Relaxed crystal structures

SrFeScO4 (C2/m), relaxed in r2SCAN+U:
{"group": "C2/m", "cell": {"a": 10.257, "b": 3.155, "c": 10.417, "beta": 88.96}, "sites": [["Sr", "4i", 0.39, 0, 0.2398], ["Fe", "4i", 0.1365, 0, 0.0685], ["Sc", "4i", 0.1362, 0, 0.428], ["O", "4i", 0.0712, 0, 0.2426], ["O", "4i", 0.2375, 0, 0.9006], ["O", "4i", 0.2337, 0, 0.6065], ["O", "2b", 0, 0.5, 0], ["O", "2d", 0, 0.5, 0.5]]}

Sr2FeO3Cl (I4mm), relaxed in r2SCAN+U:
{"group": "I4mm", "cell": {"a": 3.879, "c": 15.977}, "sites": [["Fe", "2a", 0, 0, 0], ["O", "2a", 0, 0, 0.1165], ["O", "4b", 0, 0.5, 0.9746], ["Sr", "2a", 0, 0, 0.6046], ["Sr", "2a", 0, 0, 0.3774], ["Cl", "2a", 0, 0, 0.7915]]}

SrFeScO4 (R3m), relaxed in r2SCAN+U:
{"group": "R3m", "cell": {"a": 3.577, "c": 26.764}, "sites": [["Sr", "3a", 0, 0, 0], ["Fe", "3a", 0, 0, 0.2168], ["Sc", "3a", 0, 0, 0.7877], ["O", "3a", 0, 0, 0.2836], ["O", "3a", 0, 0, 0.1355], ["O", "3a", 0, 0, 0.7173], ["O", "3a", 0, 0, 0.8716]]}

Sr2FeO3I (Cm), relaxed in r2SCAN+U:
{"group": "Im", "cell": {"a": 6.459, "b": 19.211, "c": 4.817, "beta": 90.01}, "sites": [["Fe", "2a", 0.184, 0, 0.957], ["Fe", "2a", 0.8316, 0, 0.4568], ["O", "2a", 0.1215, 0, 0.5646], ["O", "2a", 0.8938, 0, 0.0642], ["O", "4b", 0.3378, 0.0809, 0.0027], ["O", "4b", 0.6833, 0.0822, 0.5023], ["Sr", "4b", 0.3008, 0.1144, 0.4939], ["Sr", "4b", 0.7048, 0.1136, 0.9949], ["I", "4b", 0.5759, 0.2655, 0.4883]]}

SrFeInO4 (R3m), relaxed in r2SCAN+U:
{"group": "R3m", "cell": {"a": 3.655, "c": 26.704}, "sites": [["Sr", "3a", 0, 0, 0], ["Fe", "3a", 0, 0, 0.2173], ["In", "3a", 0, 0, 0.7888], ["O", "3a", 0, 0, 0.2837], ["O", "3a", 0, 0, 0.1393], ["O", "3a", 0, 0, 0.7144], ["O", "3a", 0, 0, 0.8719]]}
